Relaxed crystal structures

Pd2VGa (I4/mmm), relaxed in r2SCAN:
{"group": "I4/mmm", "cell": {"a": 3.923, "c": 7.555}, "sites": [["V", "2a", 0, 0, 0], ["Ga", "2b", 0, 0, 0.5], ["Pd", "4d", 0, 0.5, 0.25]]}

Pd2VGa (I4/mmm), relaxed in PBE:
{"group": "I4/mmm", "cell": {"a": 3.953, "c": 7.595}, "sites": [["V", "2a", 0, 0, 0], ["Ga", "2b", 0, 0, 0.5], ["Pd", "4d", 0, 0.5, 0.25]]}

Pt2VGa (I4/mmm), relaxed in r2SCAN:
{"group": "I4/mmm", "cell": {"a": 3.937, "c": 7.537}, "sites": [["V", "2a", 0, 0, 0], ["Ga", "2b", 0, 0, 0.5], ["Pt", "4d", 0, 0.5, 0.25]]}

V2GaB (Cmcm), relaxed in r2SCAN:
{"group": "Cmcm", "cell": {"a": 3.116, "b": 19.341, "c": 3.046}, "sites": [["V", "4c", 0, 0.0583, 0.25], ["V", "4c", 0, 0.2181, 0.25], ["Ga", "4c", 0, 0.3584, 0.25], ["B", "4c", 0, 0.4769, 0.25]]}

VGaB2 (P3m1), relaxed in r2SCAN:
{"group": "P3m1", "cell": {"a": 2.938, "c": 5.669}, "sites": [["V", "1a", 0, 0, 0], ["B", "1b", "1/3", "2/3", 0.2595], ["B", "1c", "2/3", "1/3", 0.2507], ["Ga", "1b", "1/3", "2/3", 0.6416]]}
